Relaxed surfaces of Ti7NbN8 (Fm-3m)

Miller indices refer to the conventional cell with roughly a = 8.6 Å. A slab's termination, or an adsorbate's site, needn't be the most stable one. Unless it was free, the lattice is the bulk crystal's, which may come from another functional.

A (100) slab (16 N, 2 Nb and 14 Ti atoms), relaxed in RPBE with the first 16 atoms held:
32
Lattice="6.0777 0 0 0 6.0777 0 0 0 21.2577" pbc="T T F"
N 1.501 1.501 6.074
N 4.577 1.501 6.074
N 1.501 4.577 6.074
N 4.577 4.577 6.074
Ti 0 0 6.255
Ti 3.039 0 6.276
Ti 0 3.039 6.276
Nb 3.039 3.039 6.263
N 0 0 8.257
N 3.039 0 8.289
Ti 1.519 1.519 8.289
Ti 4.558 1.519 8.289
N 0 3.039 8.289
N 3.039 3.039 8.32
Ti 1.519 4.558 8.289
Ti 4.558 4.558 8.289
Ti 3.039 0 10.41
Ti 0 3.039 10.41
Ti 3.039 3.039 10.401
Nb 0 0 10.537
N 1.546 1.546 10.451
N 4.531 1.546 10.451
N 1.546 4.531 10.451
N 4.531 4.531 10.451
Ti 1.498 1.498 12.471
Ti 4.579 1.498 12.471
Ti 1.498 4.579 12.471
Ti 4.579 4.579 12.471
N 3.039 0 12.615
N 0 3.039 12.615
N 3.039 3.039 12.591
N 0 0 12.79

A (100) slab with O added as an adsorbate (16 N, 2 Nb, 1 O and 14 Ti atoms), relaxed in RPBE with the first 16 atoms held:
33
Lattice="6.0777 0 0 0 6.0777 0 0 0 21.2577" pbc="T T F"
N 0 0 6.043
N 3.039 0 6.137
N 0 3.039 6.137
N 3.039 3.039 6.154
Ti 1.506 1.506 6.297
Ti 4.572 1.506 6.297
Ti 1.506 4.572 6.297
Ti 4.572 4.572 6.297
Nb 0 0 8.32
Ti 3.039 0 8.32
N 1.542 1.542 8.32
N 4.536 1.542 8.32
Ti 0 3.039 8.32
Ti 3.039 3.039 8.32
N 1.542 4.536 8.32
N 4.536 4.536 8.32
Ti 1.564 1.564 10.439
Ti 4.513 1.565 10.439
Ti 1.565 4.513 10.439
Ti 4.514 4.513 10.439
N 0 0 10.543
N 3.039 0 10.478
N 0 3.039 10.478
N 3.039 3.039 10.474
Ti 3.039 0.002 12.472
Ti 6.076 3.038 12.472
Ti 0.001 6.077 12.473
N 1.505 1.505 12.622
N 4.572 1.506 12.622
N 1.504 4.573 12.622
N 4.572 4.573 12.622
Nb 3.037 3.041 13.137
O 3.038 3.04 14.86

A (100) slab (16 N, 2 Nb and 14 Ti atoms), relaxed in RPBE with the first 16 atoms held:
32
Lattice="6.0777 0 0 0 6.0777 0 0 0 21.2577" pbc="T T F"
N 0 0 6.043
N 3.039 0 6.137
N 0 3.039 6.137
N 3.039 3.039 6.154
Ti 1.506 1.506 6.297
Ti 4.572 1.506 6.297
Ti 1.506 4.572 6.297
Ti 4.572 4.572 6.297
Nb 0 0 8.32
Ti 3.039 0 8.32
N 1.542 1.542 8.32
N 4.536 1.542 8.32
Ti 0 3.039 8.32
Ti 3.039 3.039 8.32
N 1.542 4.536 8.32
N 4.536 4.536 8.32
N 3.037 3.04 10.425
N 3.037 0.002 10.488
N 6.076 0.002 10.531
Ti 1.536 1.54 10.488
Ti 4.538 1.539 10.488
N 6.076 3.041 10.488
Ti 1.536 4.542 10.489
Ti 4.538 4.542 10.488
Ti 3.036 0.003 12.498
Ti 6.076 0.002 12.519
Nb 3.036 3.042 12.506
Ti 6.075 3.041 12.498
N 1.496 1.502 12.701
N 4.576 1.502 12.7
N 1.496 4.582 12.701
N 4.576 4.582 12.701
